Relaxed point defects in BiCuOS (P4/nmm)

Each is one defect in a periodic cell, named by the atoms that it adds and removes. Nearby atoms may have rearranged, and its site needn't be the most stable one. Unless it was free, the lattice is the bulk crystal's, which may come from another functional.

Bi in place of one O atom (Bi17Cu16O15S16, charge +4, atomic moments summing to 0.9 μB), loosely relaxed in r2SCAN:
64
Lattice="-7.7169 -7.7169 0 7.7169 -7.7169 0 0 -7.7169 8.6238" pbc="T T T"
Cu 4.805 -8.548 0.045
Cu 4.804 -4.953 0.045
Cu -0.86 -10.62 0.064
Cu -2.904 -8.709 0.091
Cu 0.919 -8.656 0.128
Cu -4.581 -6.752 0.103
Cu -0.972 -6.753 0.056
Cu 2.772 -6.753 0.094
Cu -2.903 -4.796 0.091
Cu 0.92 -4.85 0.128
Cu -0.858 -2.888 0.066
Cu -4.656 -10.675 0.198
Cu 3.064 -10.547 0.202
Bi 0.394 -14.471 1.383
S 2.859 -12.558 1.493
S -1.214 -12.349 1.52
S 6.501 -8.875 1.52
S -4.858 -8.664 1.492
S -1.041 -8.683 1.477
S 2.83 -8.671 1.494
S -1.04 -4.822 1.477
S 2.83 -4.833 1.494
Bi -2.722 -6.752 3.015
Bi 0.998 -6.752 3.048
Bi -2.822 -14.469 3.106
Bi -6.751 -10.612 3.143
Bi -2.889 -10.605 3.088
Bi 0.966 -10.61 3.138
Bi 4.828 -10.618 3.093
Bi 1.488 -14.47 4.055
O -6.746 -12.545 4.341
O -1.011 -10.589 4.338
O 6.706 -10.631 4.336
O 0.97 -8.678 4.341
O -0.942 -6.753 4.3
O 2.922 -6.753 4.259
O -2.856 -16.357 4.361
O -2.854 -12.581 4.36
O 4.75 -12.616 4.389
O -4.788 -10.679 4.391
O 2.926 -10.542 4.391
O -2.965 -8.608 4.389
O -0.807 -14.468 4.492
O 0.969 -16.589 4.562
O 0.967 -12.348 4.562
Bi 6.747 -12.509 5.538
Bi -0.969 -8.709 5.544
Bi -4.776 -12.608 5.565
Bi 2.941 -8.615 5.565
Bi -0.989 -16.414 5.676
Bi -0.991 -12.526 5.679
Bi 2.98 -16.731 5.89
Bi 2.982 -12.206 5.889
S -6.708 -14.469 7.075
S -2.847 -14.47 7.244
S 4.519 -14.469 7.192
S -2.905 -18.319 7.264
S 0.951 -18.296 7.277
S 0.9 -14.469 7.293
S -2.905 -10.618 7.265
S 0.951 -10.642 7.278
Cu 6.587 -14.462 7.785
Cu 1.472 -20.201 8.317
Cu -6.245 -16.453 8.316
